Relaxed structures: Ag(001) on Sn-ended Zr2SnC(0001) (211 MAX structure)

The metal film is strained to fit the substrate, and the learned potential PET-MAD placed it. DFT then relaxed the substrate's upper half and the film's two nearest planes, with the rest of the film rigid.

The substrate's slab alone (10 C, 10 Sn and 20 Zr atoms), relaxed in r2SCAN+rVV10:
40
Lattice="5.0483 -2.9146 0 1.6828 8.7439 0 0 0 31.8972" pbc="T T F"
Zr 1.681 -0.967 5.5
Zr 5.047 -0.967 5.5
Zr 3.364 1.947 5.5
Zr 1.681 4.862 5.5
Zr 5.047 4.862 5.5
C 5.047 -2.91 6.723
C 3.364 0.004 6.723
C 1.681 2.919 6.723
C 5.047 2.919 6.723
C 3.364 5.834 6.723
Zr 3.364 -1.939 7.977
Zr 1.681 0.976 7.977
Zr 5.047 0.976 7.977
Zr 3.364 3.89 7.977
Zr 1.681 6.805 7.977
Sn 1.683 -0.972 10.399
Sn 5.048 -0.972 10.399
Sn 3.366 1.943 10.399
Sn 1.683 4.858 10.399
Sn 5.048 4.858 10.399
Zr 3.366 -1.943 12.805
Zr 1.683 0.972 12.805
Zr 5.048 0.971 12.805
Zr 3.366 3.886 12.805
Zr 1.683 6.801 12.805
C 0 0 14.052
C 3.365 0 14.052
C 1.683 2.914 14.052
C 5.048 2.914 14.052
C 3.365 5.829 14.052
Zr 1.683 -0.971 15.295
Zr 5.048 -0.971 15.295
Zr 3.366 1.943 15.295
Zr 1.683 4.858 15.295
Zr 5.048 4.858 15.295
Sn 1.683 0.97 17.868
Sn 5.048 0.97 17.868
Sn 3.365 3.885 17.868
Sn 1.683 6.799 17.868
Sn 5.048 6.799 17.868

The strained film alone (24 Ag atoms), relaxed in r2SCAN+rVV10:
24
Lattice="5.0483 -2.9146 0 1.6828 8.7439 0 0 0 31.8972" pbc="T T F"
Ag 4.721 -0.945 19.984
Ag 2.197 0.512 19.984
Ag 3.6 2.941 19.984
Ag 1.075 4.398 19.984
Ag 5.002 5.37 19.984
Ag 2.478 6.827 19.984
Ag 2.759 -1.432 22.038
Ag 0.234 0.025 22.038
Ag 4.161 0.997 22.038
Ag 1.637 2.454 22.038
Ag 5.563 3.425 22.038
Ag 3.039 4.883 22.038
Ag 4.722 -0.946 24.137
Ag 2.198 0.511 24.137
Ag 3.6 2.94 24.137
Ag 1.076 4.397 24.137
Ag 5.003 5.369 24.137
Ag 2.478 6.826 24.137
Ag 2.759 -1.432 26.175
Ag 0.235 0.025 26.175
Ag 4.161 0.997 26.175
Ag 1.637 2.454 26.175
Ag 5.563 3.425 26.175
Ag 3.039 4.883 26.175
